Relaxed crystal structures

KAuC2 (P4/mmm), relaxed in r2SCAN:
{"group": "P4/mmm", "cell": {"a": 4.252, "c": 5.193}, "sites": [["K", "1a", 0, 0, 0], ["Au", "1d", 0.5, 0.5, 0.5], ["C", "2h", 0.5, 0.5, 0.1193]]}

KInI2 (R-3m), relaxed in r2SCAN:
{"group": "R-3m", "cell": {"a": 4.982, "c": 24.563}, "sites": [["K", "3a", 0, 0, 0], ["In", "3b", 0, 0, 0.5], ["I", "6c", 0, 0, 0.2496]]}

KInI2 (P4/mmm), relaxed in r2SCAN:
{"group": "P4/mmm", "cell": {"a": 4.972, "c": 7.029}, "sites": [["In", "1a", 0, 0, 0], ["K", "1d", 0.5, 0.5, 0.5], ["I", "1c", 0.5, 0.5, 0], ["I", "1b", 0, 0, 0.5]]}

KInBr2 (P4/mmm), relaxed in r2SCAN:
{"group": "P4/mmm", "cell": {"a": 4.679, "c": 6.605}, "sites": [["In", "1a", 0, 0, 0], ["K", "1d", 0.5, 0.5, 0.5], ["Br", "1c", 0.5, 0.5, 0], ["Br", "1b", 0, 0, 0.5]]}

KGaI2 (P4/mmm), relaxed in r2SCAN:
{"group": "P4/mmm", "cell": {"a": 4.846, "c": 6.849}, "sites": [["Ga", "1a", 0, 0, 0], ["K", "1d", 0.5, 0.5, 0.5], ["I", "1c", 0.5, 0.5, 0], ["I", "1b", 0, 0, 0.5]]}
